Relaxed point defects in MgMoN2 (P63/mmc)

Each is one defect in a periodic cell, named by the atoms that it adds and removes. Nearby atoms may have rearranged, and its site needn't be the most stable one. Unless it was free, the lattice is the bulk crystal's, which may come from another functional.

One Mo vacancy (Mg24Mo23N48, charge -4), loosely relaxed in HSE06:
95
Lattice="8.7278 5.039 0 0 10.078 0 0 0 10.5266" pbc="T T T"
Mg 4.334 2.503 0.031
Mg 2.88 5.023 0.03
Mg 5.787 5.022 0.014
Mg 4.387 7.543 0.031
Mg 1.455 7.592 0.032
Mg 2.936 10.062 0.019
Mg 5.843 10.066 0.032
Mg 8.726 10.114 0.014
Mg 7.272 12.63 0.03
Mg 1.399 2.491 0.154
Mg 8.725 5.101 0.155
Mg 7.322 7.53 0.155
N 2.881 3.346 1.35
N 5.778 3.336 1.347
N 7.143 5.808 1.337
N 1.454 5.923 1.348
N 4.322 5.856 1.343
N 2.944 8.377 1.348
N 8.723 8.545 1.337
N 1.574 10.848 1.333
N 4.399 10.9 1.348
N 7.273 10.965 1.343
N 5.841 8.385 1.354
N 8.725 13.468 1.351
Mo 1.407 4.22 2.629
Mo 4.323 4.181 2.629
Mo 7.228 4.229 2.628
Mo 2.91 6.717 2.629
Mo 5.814 6.666 2.629
Mo 4.401 9.218 2.63
Mo 1.492 9.272 2.63
Mo 7.316 9.268 2.631
Mo 2.896 11.708 2.63
Mo 5.819 11.756 2.63
Mo 8.724 11.802 2.629
N 2.882 3.345 3.909
N 5.779 3.336 3.912
N 7.143 5.806 3.923
N 1.455 5.923 3.912
N 4.324 5.855 3.916
N 2.945 8.376 3.911
N 5.841 8.384 3.905
N 8.724 8.546 3.924
N 1.574 10.847 3.924
N 4.4 10.899 3.911
N 7.273 10.965 3.916
N 8.725 13.468 3.908
Mg 1.4 2.49 5.104
Mg 8.724 5.099 5.107
Mg 7.323 7.529 5.103
Mg 4.334 2.503 5.228
Mg 2.88 5.024 5.229
Mg 5.787 5.022 5.246
Mg 4.388 7.543 5.228
Mg 1.455 7.591 5.227
Mg 2.936 10.062 5.239
Mg 5.844 10.065 5.228
Mg 8.726 10.113 5.245
Mg 7.271 12.629 5.229
N 2.904 1.68 6.619
N 1.453 4.197 6.619
N 4.354 4.194 6.615
N 7.275 4.202 6.618
N 0 6.73 6.615
N 2.908 6.719 6.613
N 5.821 6.721 6.618
N 8.725 6.72 6.605
N 1.452 9.242 6.619
N 4.371 9.235 6.615
N 7.272 9.235 6.619
N 5.818 11.759 6.613
Mo 1.449 0.842 7.893
Mo 2.9 3.354 7.893
Mo 5.816 3.358 7.893
Mo 1.454 5.882 7.893
Mo 4.361 5.881 7.893
Mo 7.273 5.88 7.893
Mo 2.907 8.397 7.893
Mo 5.823 8.394 7.893
Mo 8.726 8.397 7.893
Mo 4.364 10.921 7.893
Mo 7.269 10.92 7.893
Mo 8.727 13.448 7.893
N 2.905 1.68 9.167
N 1.453 4.196 9.167
N 4.354 4.194 9.171
N 7.274 4.202 9.167
N 0 6.73 9.171
N 2.909 6.719 9.173
N 5.821 6.72 9.167
N 8.726 6.719 9.18
N 1.452 9.241 9.167
N 4.371 9.235 9.171
N 7.273 9.236 9.167
N 5.818 11.759 9.172

One Mo vacancy (Mg24Mo23N48, charge +2), loosely relaxed in HSE06:
95
Lattice="8.7278 5.039 0 0 10.078 0 0 0 10.5266" pbc="T T T"
Mg 1.481 2.505 0.004
Mg 8.66 5.058 0.016
Mg 7.256 12.637 0
Mg 7.236 7.487 0.067
N 7.099 5.796 1.325
N 1.452 5.916 1.347
N 2.939 8.376 1.335
N 2.876 3.362 1.356
N 5.791 3.355 1.376
N 4.34 5.869 1.377
N 5.862 8.404 1.365
N 0 8.456 1.369
N 1.523 10.876 1.359
N 4.381 10.927 1.35
N 7.279 10.964 1.355
N 8.695 8.298 1.894
N 0.9 1.021 2.562
Mo 4.343 4.187 2.639
Mo 7.236 4.241 2.635
Mo 1.535 4.292 2.642
Mo 5.826 6.628 2.635
Mo 2.916 6.724 2.63
Mo 0.014 6.765 2.64
Mo 1.566 9.208 2.61
Mo 4.386 9.241 2.629
Mo 7.211 9.397 2.644
Mo 2.957 11.714 2.633
Mo 5.81 11.784 2.638
N 8.703 8.326 3.456
N 2.863 3.348 3.931
N 5.792 3.355 3.905
N 7.097 5.806 3.949
N 1.461 5.92 3.928
N 4.34 5.877 3.894
N 2.935 8.419 3.905
N 5.857 8.406 3.902
N 4.376 10.904 3.92
N 7.273 10.967 3.925
N 8.722 13.526 3.906
Mg 7.245 7.496 5.194
Mg 4.349 2.518 5.273
Mg 1.471 2.572 5.285
Mg 5.751 5.018 5.294
Mg 8.596 5.031 5.273
Mg 2.898 5.061 5.281
Mg 1.449 7.607 5.271
Mg 4.379 7.555 5.265
Mg 2.989 10.049 5.314
Mg 5.831 10.077 5.29
Mg 8.726 10.19 5.306
Mg 7.248 12.632 5.269
N 0.007 1.694 6.571
N 2.893 1.676 6.611
N 1.428 4.212 6.606
N 4.339 4.2 6.627
N 7.245 4.201 6.634
N 2.901 6.735 6.62
N 5.806 6.725 6.628
N 4.378 9.235 6.627
N 7.293 9.233 6.599
N 1.446 9.275 6.603
N 5.812 11.762 6.625
N 8.719 11.793 6.624
Mo 1.444 0.849 7.895
Mo 2.892 3.364 7.897
Mo 5.801 3.361 7.898
Mo 1.444 5.897 7.895
Mo 4.349 5.89 7.896
Mo 7.258 5.887 7.894
Mo 2.906 8.408 7.893
Mo 5.823 8.399 7.897
Mo 8.717 8.408 7.893
Mo 4.362 10.923 7.897
Mo 7.27 10.93 7.898
Mo 8.716 13.459 7.894
N 2.9 1.677 9.174
N 1.425 4.201 9.192
N 4.34 4.2 9.17
N 7.255 4.206 9.164
N 2.9 6.73 9.169
N 5.807 6.723 9.165
N 8.72 6.742 9.193
N 4.373 9.238 9.167
N 7.294 9.231 9.194
N 1.446 9.261 9.172
N 5.815 11.764 9.173
N 8.72 11.792 9.169
Mg 4.352 2.521 10.522
Mg 5.762 5.016 10.5
Mg 0.001 5.147 10.485
Mg 2.892 5.05 10.516
Mg 1.451 7.594 10.511
Mg 4.376 7.553 10.521
Mg 2.951 10.052 10.498
Mg 5.826 10.077 10.507

One Mo vacancy (Mg24Mo23N48, charge +1, atomic moments summing to 0.9 μB), loosely relaxed in HSE06:
95
Lattice="8.7278 5.039 0 0 10.078 0 0 0 10.5266" pbc="T T T"
Mg 1.48 2.507 0.018
Mg 4.352 2.524 0.007
Mg 8.659 5.061 0.03
Mg 4.373 7.549 0.002
Mg 7.256 12.638 0.011
Mg 7.238 7.481 0.09
N 7.115 5.793 1.322
N 1.447 5.922 1.347
N 2.934 8.374 1.336
N 1.545 10.867 1.341
N 7.278 10.97 1.344
N 2.872 3.364 1.357
N 5.789 3.361 1.375
N 4.336 5.867 1.371
N 5.831 8.391 1.356
N 0 8.465 1.369
N 4.388 10.931 1.353
N 8.721 8.283 1.889
N 0.909 1.034 2.531
Mo 4.34 4.188 2.64
Mo 1.526 4.3 2.642
Mo 7.229 4.258 2.635
Mo 2.916 6.72 2.632
Mo 5.809 6.67 2.635
Mo 0.006 6.771 2.64
Mo 1.577 9.221 2.616
Mo 4.385 9.238 2.631
Mo 7.203 9.368 2.643
Mo 2.961 11.693 2.638
Mo 5.823 11.79 2.638
N 8.724 8.305 3.451
N 2.862 3.346 3.93
N 5.791 3.36 3.907
N 1.455 5.925 3.931
N 4.337 5.873 3.902
N 2.936 8.412 3.912
N 5.826 8.392 3.911
N 4.388 10.907 3.922
N 7.274 10.972 3.935
N 8.727 13.531 3.908
N 7.117 5.801 3.954
Mg 7.246 7.489 5.171
Mg 4.35 2.519 5.264
Mg 1.466 2.567 5.266
Mg 5.756 5.022 5.28
Mg 8.599 5.036 5.259
Mg 2.896 5.06 5.272
Mg 1.447 7.609 5.263
Mg 4.376 7.551 5.26
Mg 2.987 10.051 5.299
Mg 5.835 10.073 5.275
Mg 8.717 10.19 5.291
Mg 7.25 12.632 5.259
N 0.005 1.695 6.575
N 2.893 1.677 6.611
N 1.425 4.211 6.604
N 4.339 4.201 6.627
N 7.248 4.2 6.635
N 2.9 6.734 6.621
N 5.807 6.725 6.629
N 4.375 9.237 6.627
N 7.292 9.23 6.599
N 1.447 9.275 6.604
N 5.811 11.764 6.625
N 8.719 11.792 6.625
Mo 1.444 0.85 7.896
Mo 2.891 3.362 7.897
Mo 5.801 3.363 7.898
Mo 1.442 5.898 7.896
Mo 4.351 5.889 7.897
Mo 7.257 5.886 7.895
Mo 2.904 8.407 7.894
Mo 5.821 8.399 7.897
Mo 8.717 8.406 7.894
Mo 4.363 10.924 7.897
Mo 7.268 10.929 7.898
Mo 8.717 13.459 7.895
N 2.901 1.678 9.175
N 1.423 4.202 9.193
N 4.34 4.2 9.171
N 7.257 4.205 9.164
N 2.899 6.73 9.17
N 5.808 6.724 9.165
N 8.72 6.742 9.195
N 4.372 9.238 9.168
N 7.294 9.228 9.195
N 1.448 9.261 9.172
N 5.813 11.765 9.173
N 8.72 11.791 9.169
Mg 5.765 5.02 10.515
Mg 2.891 5.051 10.525
Mg 1.446 7.598 10.522
Mg 2.957 10.05 10.502
Mg 5.832 10.075 10.523
Mg 8.72 10.187 10.501

One interstitial Mo atom (Mg24Mo25N48), loosely relaxed in r2SCAN:
97
Lattice="8.7278 5.039 0 0 10.078 0 0 0 10.5266" pbc="T T T"
Mg 2.915 5.03 0.023
Mg 5.823 5.044 0.018
Mg 4.42 7.45 0.023
Mg 1.41 7.498 0.024
Mg 7.186 7.552 0.024
Mg 5.808 10.088 0.024
Mg 8.657 10.207 0.029
Mg 7.273 12.602 0.015
Mo 2.399 1.452 0.717
N 1.464 5.866 1.344
N 7.247 5.89 1.344
N 5.808 8.413 1.339
N 8.674 8.446 1.346
N 1.054 10.518 1.25
N 2.987 3.39 1.426
N 5.849 3.376 1.361
N 4.381 5.863 1.36
N 2.91 8.32 1.363
N 7.258 10.932 1.361
N 4.367 10.986 1.396
N 8.704 13.365 1.365
Mo 5.835 6.729 2.647
Mo 8.726 6.737 2.622
Mo 7.271 9.249 2.648
Mo 7.287 14.275 2.649
Mo 1.47 4.222 2.656
Mo 4.42 4.229 2.694
Mo 0.01 6.707 2.658
Mo 2.925 6.705 2.653
Mo 1.436 9.173 2.664
Mo 4.379 9.237 2.651
Mo 5.864 11.782 2.686
Mo 3.088 1.782 2.913
N 0.005 3.373 3.922
N 1.469 5.891 3.942
N 4.393 5.908 3.95
N 7.292 5.89 3.93
N 2.931 8.382 3.941
N 5.837 8.4 3.933
N 1.481 10.931 3.943
N 2.928 3.467 4.044
N 0.004 8.385 3.953
N 4.471 10.872 4.034
N 7.304 10.916 3.95
N 5.858 13.455 3.974
Mg 0.022 0.014 5.24
Mg 0.022 5.048 5.245
Mg 1.467 7.567 5.249
Mg 4.387 7.572 5.248
Mg 7.292 7.56 5.234
Mg 1.462 2.538 5.267
Mg 2.929 5.077 5.281
Mg 5.839 5.052 5.258
Mg 2.931 10.072 5.267
Mg 5.857 10.071 5.28
Mg 4.4 12.616 5.312
Mg 7.289 12.6 5.264
N 0.007 1.687 6.572
N 2.923 1.687 6.617
N 1.46 4.227 6.576
N 4.387 4.217 6.605
N 7.276 4.202 6.583
N 0.003 6.728 6.583
N 2.928 6.729 6.582
N 5.83 6.722 6.583
N 1.465 9.243 6.576
N 4.387 9.233 6.589
N 7.284 9.248 6.579
N 5.839 11.767 6.609
Mo 2.925 8.389 7.843
Mo 8.725 8.424 7.83
Mo 1.458 0.844 7.883
Mo 2.919 3.389 7.872
Mo 5.819 3.363 7.882
Mo 1.462 5.917 7.861
Mo 4.374 5.89 7.886
Mo 7.267 5.882 7.857
Mo 5.845 8.392 7.87
Mo 4.386 10.916 7.882
Mo 7.281 10.924 7.886
Mo 8.725 13.436 7.857
N 1.463 4.332 9.111
N 8.672 6.718 9.125
N 1.426 9.192 9.125
N 4.456 9.188 9.138
N 2.93 1.705 9.196
N 4.367 4.227 9.185
N 7.241 4.182 9.152
N 2.92 6.74 9.177
N 5.833 6.71 9.169
N 7.3 9.238 9.178
N 5.841 11.749 9.188
N 8.727 11.779 9.167
Mg 0.976 2.927 10.26
Mg 2.992 9.529 10.317
Mg 8.606 4.981 10.367
Mg 4.531 2.62 10.478

One interstitial Mo atom (Mg24Mo25N48, charge -2), loosely relaxed in r2SCAN:
97
Lattice="8.7278 5.039 0 0 10.078 0 0 0 10.5266" pbc="T T T"
Mg 2.905 5.018 0.042
Mg 0.022 5.08 0.047
Mg 4.462 7.526 0.044
Mg 2.963 10.05 0.029
Mg 5.835 10.116 0.037
Mg 1.457 2.525 0.051
Mg 4.36 12.582 0.059
Mg 7.331 12.617 0.06
N 6.821 6.209 0.933
N 0.307 8.265 1.188
N 3 8.366 1.336
N 1.469 10.883 1.301
N 4.366 10.905 1.348
N 0.012 3.372 1.375
N 2.889 3.351 1.351
N 1.473 5.864 1.355
N 4.314 5.854 1.379
N 5.815 8.477 1.368
N 7.284 10.95 1.356
N 5.772 3.343 1.455
Mo 8.012 4.9 1.512
Mo 0.021 6.749 2.644
Mo 5.814 6.735 2.626
Mo 1.588 9.195 2.629
Mo 2.917 11.736 2.647
Mo 1.439 4.219 2.663
Mo 4.297 4.156 2.693
Mo 2.925 6.706 2.659
Mo 4.387 9.224 2.654
Mo 7.277 9.261 2.651
Mo 5.772 11.727 2.688
Mo 0.165 1.745 2.788
Mo 7.004 4.11 3.119
N 1.458 5.895 3.945
N 5.835 8.413 3.945
N 2.846 3.355 3.96
N 4.344 5.865 3.966
N 0.047 8.371 4.011
N 2.96 8.366 3.97
N 8.713 8.493 4
N 1.528 10.917 3.982
N 4.346 10.865 3.951
N 7.271 10.923 3.954
N 7.265 5.959 4.071
N 5.549 13.256 4.109
Mg 4.39 7.547 5.238
Mg 1.472 7.555 5.248
Mg 1.439 2.543 5.267
Mg 2.905 5.035 5.253
Mg 0.003 5.075 5.257
Mg 5.769 5.051 5.31
Mg 7.273 7.593 5.26
Mg 2.927 10.044 5.252
Mg 0.018 10.076 5.251
Mg 5.827 10.082 5.251
Mg 4.262 12.536 5.332
Mg 7.257 12.557 5.301
N 0.02 1.698 6.581
N 1.47 4.21 6.607
N 4.351 4.187 6.623
N 0.015 6.707 6.603
N 2.927 6.707 6.59
N 5.813 6.734 6.588
N 1.489 9.232 6.573
N 4.392 9.245 6.594
N 7.285 9.266 6.606
N 5.821 11.745 6.632
N 2.918 11.754 6.611
N 7.274 14.268 6.59
Mo 1.498 10.933 7.837
Mo 0.018 3.387 7.874
Mo 2.911 3.357 7.911
Mo 1.472 5.877 7.892
Mo 4.368 5.877 7.876
Mo 7.269 5.896 7.855
Mo 0.023 8.379 7.853
Mo 2.956 8.385 7.86
Mo 5.83 8.41 7.876
Mo 4.38 10.917 7.913
Mo 7.285 10.931 7.906
Mo 5.827 13.431 7.896
N 0.029 1.758 9.115
N 5.8 6.739 9.1
N 1.582 9.191 9.097
N 7.285 14.266 9.145
N 1.459 4.205 9.195
N 4.35 4.179 9.191
N 0.025 6.723 9.173
N 2.959 6.703 9.171
N 4.394 9.228 9.186
N 7.294 9.281 9.178
N 2.914 11.748 9.194
N 5.835 11.774 9.214
Mg 0.21 10.123 10.003
Mg 5.706 4.992 10.456
Mg 1.591 7.502 10.476
Mg 7.323 7.708 10.452

One interstitial Mo atom (Mg24Mo25N48, charge -1, atomic moments summing to 0.9 μB), loosely relaxed in r2SCAN:
97
Lattice="8.7278 5.039 0 0 10.078 0 0 0 10.5266" pbc="T T T"
Mg 2.915 5.033 0.025
Mg 5.819 5.038 0.024
Mg 1.411 7.504 0.028
Mg 4.42 7.452 0.028
Mg 7.188 7.549 0.028
Mg 5.815 10.082 0.022
Mg 8.66 10.204 0.031
Mg 7.271 12.599 0.023
Mo 2.405 1.468 0.732
N 1.46 5.87 1.34
N 7.241 5.881 1.339
N 5.812 8.406 1.336
N 8.67 8.439 1.344
N 1.056 10.525 1.267
N 4.386 10.94 1.345
N 2.979 3.414 1.414
N 4.38 5.865 1.357
N 2.907 8.316 1.357
N 7.263 10.922 1.352
N 5.843 13.447 1.36
N 8.699 13.364 1.363
Mo 5.833 6.728 2.648
Mo 8.723 6.72 2.621
Mo 4.377 9.233 2.645
Mo 7.274 9.246 2.649
Mo 7.277 14.269 2.649
Mo 1.467 4.225 2.655
Mo 4.398 4.238 2.701
Mo 0.004 6.705 2.657
Mo 2.927 6.705 2.653
Mo 1.434 9.169 2.665
Mo 5.858 11.752 2.685
Mo 3.124 1.822 2.923
N 0.006 3.373 3.926
N 1.465 5.896 3.946
N 7.289 5.885 3.934
N 2.935 8.381 3.944
N 5.839 8.4 3.937
N 1.486 10.932 3.939
N 4.392 5.915 3.958
N 0 8.383 3.953
N 4.469 10.864 4.036
N 7.306 10.908 3.956
N 5.852 13.452 3.977
N 2.915 3.49 4.054
Mg 0.025 0.014 5.233
Mg 0.022 5.047 5.241
Mg 1.466 7.569 5.245
Mg 4.389 7.575 5.245
Mg 7.293 7.558 5.227
Mg 1.462 2.538 5.256
Mg 4.401 2.542 5.306
Mg 2.927 5.086 5.282
Mg 5.837 5.05 5.253
Mg 2.931 10.075 5.257
Mg 5.858 10.07 5.277
Mg 7.285 12.599 5.255
N 0.008 1.686 6.571
N 2.924 1.689 6.615
N 1.459 4.229 6.575
N 4.387 4.217 6.603
N 7.278 4.203 6.582
N 0.002 6.729 6.582
N 2.926 6.733 6.583
N 5.831 6.722 6.583
N 1.466 9.245 6.577
N 4.385 9.232 6.588
N 7.284 9.247 6.578
N 5.84 11.769 6.606
Mo 2.926 8.39 7.846
Mo 8.725 8.424 7.83
Mo 1.459 0.847 7.884
Mo 2.918 3.39 7.87
Mo 5.821 3.365 7.88
Mo 1.462 5.918 7.862
Mo 4.373 5.887 7.886
Mo 7.268 5.882 7.858
Mo -0.001 8.399 7.859
Mo 5.845 8.392 7.87
Mo 4.386 10.915 7.88
Mo 7.281 10.926 7.885
N 1.461 4.333 9.113
N 8.674 6.718 9.127
N 1.433 9.198 9.131
N 4.455 9.185 9.137
N 2.924 1.707 9.204
N 4.367 4.223 9.185
N 7.244 4.184 9.156
N 0 6.74 9.169
N 2.921 6.74 9.177
N 5.833 6.709 9.171
N 7.3 9.238 9.176
N 5.843 11.752 9.183
Mg 0.979 2.927 10.263
Mg 3.006 9.55 10.333
Mg 8.609 4.984 10.382
Mg 4.532 12.687 10.485

One interstitial Mo atom (Mg24Mo25N48, charge +3, atomic moments summing to 2.8 μB), loosely relaxed in HSE06:
97
Lattice="8.7278 5.039 0 0 10.078 0 0 0 10.5266" pbc="T T T"
Mg 2.934 5.04 0.003
Mg 0.004 10.044 0.002
Mg 3.011 9.961 0.005
Mg 5.855 10.049 0.006
Mg 4.509 12.555 0.005
Mo 1.834 2.293 0.072
Mg 0.052 5.513 0.144
Mg 6.874 7.263 0.146
N 0.031 3.335 1.414
N 2.963 3.341 1.403
N 7.291 5.804 1.39
N 1.521 5.889 1.39
N 4.393 5.858 1.369
N 0.026 8.372 1.369
N 2.936 8.374 1.374
N 5.805 8.385 1.38
N 1.491 10.868 1.403
N 4.391 10.895 1.367
N 7.272 10.924 1.38
N 5.846 13.414 1.374
Mo 4.402 4.181 2.649
Mo 1.484 9.202 2.649
Mo 4.386 9.219 2.648
Mo 5.841 11.736 2.648
Mo 0.02 1.645 2.666
Mo 1.49 4.189 2.666
Mo 0.027 6.711 2.665
Mo 2.943 6.7 2.651
Mo 5.834 6.688 2.666
Mo 7.289 9.221 2.654
Mo 2.951 11.725 2.677
Mo 7.299 14.244 2.651
N 0.022 3.339 3.921
N 2.945 3.341 3.927
N 7.293 5.847 3.923
N 1.484 5.866 3.923
N 4.388 5.854 3.922
N 0.026 8.378 3.922
N 2.934 8.376 3.92
N 5.833 8.378 3.917
N 1.48 10.884 3.927
N 4.389 10.896 3.924
N 7.291 10.903 3.917
N 5.842 13.415 3.92
Mg 1.487 2.493 5.246
Mg 0.021 5.034 5.244
Mg 7.281 7.531 5.244
Mg 2.936 5.023 5.262
Mg 5.839 5.014 5.27
Mg 1.48 7.541 5.27
Mg 4.382 7.536 5.267
Mg 0.02 10.051 5.262
Mg 2.932 10.053 5.267
Mg 5.836 10.06 5.254
Mg 4.39 12.578 5.267
Mg 7.294 12.581 5.267
N 0.015 1.635 6.576
N 1.494 4.197 6.577
N 4.382 4.177 6.618
N 0.023 6.716 6.616
N 2.923 6.701 6.621
N 5.826 6.688 6.616
N 1.477 9.221 6.617
N 4.38 9.212 6.612
N 7.268 9.233 6.566
N 2.941 11.731 6.605
N 5.843 11.745 6.612
N 7.288 14.261 6.621
Mo 0.012 3.344 7.726
Mo 2.938 3.338 7.871
Mo 1.471 5.875 7.884
Mo 4.365 5.85 7.885
Mo 7.279 5.853 7.884
Mo 0.019 8.4 7.885
Mo 2.925 8.379 7.887
Mo 5.816 8.372 7.87
Mo 1.48 10.891 7.87
Mo 4.406 10.886 7.878
Mo 7.288 10.92 7.87
Mo 5.834 13.421 7.887
N 5.785 6.67 9.147
N 0.018 6.76 9.147
N 7.251 9.243 9.1
N 2.972 11.713 9.111
N 0.016 1.682 9.156
N 1.452 4.172 9.158
N 4.365 4.16 9.167
N 2.91 6.698 9.164
N 1.483 9.244 9.166
N 4.398 9.205 9.157
N 5.857 11.733 9.157
N 7.285 14.273 9.163
Mg 8.629 8.442 10.075
Mg 5.781 4.939 10.522
Mg 4.304 7.522 10.522
Mg 1.513 7.628 10.522
Mg 7.269 12.653 10.523

One interstitial Mo atom (Mg24Mo25N48, charge +2), loosely relaxed in HSE06:
97
Lattice="8.7278 5.039 0 0 10.078 0 0 0 10.5266" pbc="T T T"
Mg 4.321 7.482 -0.001
Mg 3.076 9.851 0.006
Mg 5.871 10.04 0.004
Mg 4.637 12.555 0.005
Mg 7.312 12.66 -0.001
Mo 2.222 2.069 0.131
Mg 6.955 7.42 0.079
Mg 8.683 10.408 0.078
N 2.943 3.359 1.436
N 1.468 5.882 1.364
N 4.364 5.854 1.369
N 7.27 5.854 1.363
N 0.015 8.398 1.368
N 2.924 8.364 1.379
N 5.784 8.395 1.389
N 1.465 10.877 1.436
N 4.428 10.873 1.416
N 7.253 10.937 1.389
N 5.849 13.43 1.379
N 8.629 8.449 1.459
Mo 2.914 6.703 2.645
Mo 7.282 14.269 2.645
Mo 1.447 4.208 2.662
Mo 4.379 4.194 2.651
Mo 0.008 6.722 2.655
Mo 5.813 6.699 2.655
Mo 8.71 6.709 2.662
Mo 1.46 9.215 2.651
Mo 4.378 9.219 2.667
Mo 7.251 9.243 2.687
Mo 2.938 11.733 2.702
Mo 5.835 11.744 2.667
N 2.922 3.36 3.937
N 1.459 5.879 3.917
N 4.367 5.864 3.917
N 7.268 5.862 3.917
N 0.007 8.391 3.917
N 2.908 8.38 3.923
N 5.808 8.375 3.934
N 8.72 8.395 3.936
N 1.454 10.894 3.936
N 4.386 10.897 3.938
N 7.281 10.926 3.934
N 5.827 13.436 3.923
Mg 1.466 2.504 5.25
Mg 0.009 5.041 5.251
Mg 2.922 5.031 5.259
Mg 5.825 5.022 5.265
Mg 1.465 7.549 5.265
Mg 4.368 7.538 5.267
Mg 7.268 7.537 5.251
Mg 0.006 10.059 5.259
Mg 2.918 10.055 5.273
Mg 5.833 10.061 5.269
Mg 4.382 12.589 5.273
Mg 7.285 12.591 5.267
N 1.478 4.206 6.565
N 4.379 4.182 6.616
N 0.011 6.723 6.607
N 2.926 6.714 6.606
N 5.813 6.695 6.607
N 8.726 6.683 6.565
N 1.47 9.221 6.616
N 4.391 9.2 6.607
N 7.269 9.233 6.589
N 2.933 11.736 6.584
N 5.858 11.741 6.607
N 7.279 14.252 6.605
Mo 0.001 3.35 7.758
Mo 4.424 10.875 7.842
Mo 2.923 3.351 7.861
Mo 7.257 5.848 7.852
Mo 1.465 5.895 7.853
Mo 4.362 5.853 7.884
Mo 0.014 8.4 7.884
Mo 2.928 8.383 7.885
Mo 5.838 8.368 7.887
Mo 1.461 10.897 7.861
Mo 7.303 10.903 7.888
Mo 5.834 13.417 7.885
N 3.025 11.683 9.028
N 1.436 4.273 9.082
N 8.647 6.684 9.08
N 4.364 4.161 9.171
N 2.906 6.703 9.159
N 5.79 6.673 9.153
N 0.019 6.755 9.153
N 1.481 9.245 9.171
N 4.42 9.199 9.153
N 7.36 9.179 9.194
N 5.873 11.716 9.153
N 7.278 14.275 9.159
Mg 0.303 3.174 10.171
Mg 0.002 0.018 10.509
Mg 2.888 5.017 10.509
Mg 5.8 4.992 10.522
Mg 1.479 7.585 10.522

One interstitial Mo atom (Mg24Mo25N48, charge +1, atomic moments summing to 0.9 μB), loosely relaxed in HSE06:
97
Lattice="8.7278 5.039 0 0 10.078 0 0 0 10.5266" pbc="T T T"
Mg 5.799 4.993 0.001
Mg 4.319 7.485 0.004
Mg 1.478 7.586 0.001
Mg 3.063 9.864 0.011
Mg 5.862 10.045 0.011
Mg 4.619 12.559 0.011
Mg 7.307 12.661 0.004
Mo 2.211 2.075 0.135
Mg 6.959 7.419 0.086
Mg 8.685 10.406 0.086
N 2.961 3.405 1.441
N 1.468 5.884 1.366
N 4.369 5.858 1.369
N 7.269 5.852 1.365
N 0.014 8.392 1.368
N 2.921 8.36 1.38
N 5.784 8.395 1.387
N 1.434 10.838 1.44
N 4.427 10.873 1.405
N 7.252 10.936 1.387
N 5.85 13.433 1.379
N 8.633 8.446 1.451
Mo 2.915 6.701 2.649
Mo 7.285 14.269 2.649
Mo 1.452 4.205 2.664
Mo 4.393 4.194 2.663
Mo 0.007 6.72 2.658
Mo 5.815 6.701 2.658
Mo 8.715 6.707 2.664
Mo 1.467 9.203 2.663
Mo 4.372 9.215 2.667
Mo 7.25 9.243 2.687
Mo 2.923 11.741 2.668
Mo 5.836 11.75 2.667
N 2.924 3.35 3.935
N 1.461 5.876 3.922
N 4.371 5.867 3.926
N 7.272 5.862 3.921
N 0.006 8.386 3.926
N 2.912 8.372 3.932
N 5.808 8.379 3.938
N 8.718 8.396 3.938
N 1.462 10.897 3.935
N 4.375 10.903 3.936
N 7.278 10.924 3.938
N 5.836 13.436 3.932
Mg 1.469 2.503 5.241
Mg 0.007 5.04 5.247
Mg 7.269 7.539 5.247
Mg 2.924 5.028 5.255
Mg 5.827 5.022 5.264
Mg 1.466 7.546 5.264
Mg 4.37 7.539 5.266
Mg 0.009 10.059 5.254
Mg 2.921 10.059 5.262
Mg 5.827 10.064 5.262
Mg 4.38 12.584 5.262
Mg 7.286 12.59 5.266
N 1.477 4.207 6.561
N 4.383 4.183 6.61
N 0.01 6.721 6.607
N 2.927 6.713 6.606
N 5.815 6.697 6.607
N 8.725 6.683 6.561
N 1.471 9.218 6.61
N 4.39 9.2 6.606
N 7.266 9.234 6.588
N 2.935 11.734 6.578
N 5.858 11.743 6.607
N 7.279 14.252 6.605
Mo 0.002 3.35 7.754
Mo 4.421 10.877 7.842
Mo 2.926 3.349 7.853
Mo 7.258 5.847 7.852
Mo 1.467 5.895 7.852
Mo 4.364 5.854 7.883
Mo 0.014 8.399 7.883
Mo 2.927 8.383 7.884
Mo 5.838 8.369 7.889
Mo 1.465 10.896 7.852
Mo 7.301 10.903 7.889
Mo 5.833 13.417 7.884
N 3.013 11.689 9.017
N 1.442 4.275 9.079
N 8.648 6.679 9.078
N 4.366 4.163 9.167
N 2.907 6.701 9.16
N 5.791 6.674 9.156
N 0.018 6.753 9.156
N 1.48 9.242 9.167
N 4.416 9.201 9.156
N 7.36 9.179 9.193
N 5.87 11.719 9.156
N 7.28 14.275 9.16
Mg 0.306 3.173 10.16
Mg 0.015 0.022 10.523
Mg 2.891 5.003 10.523
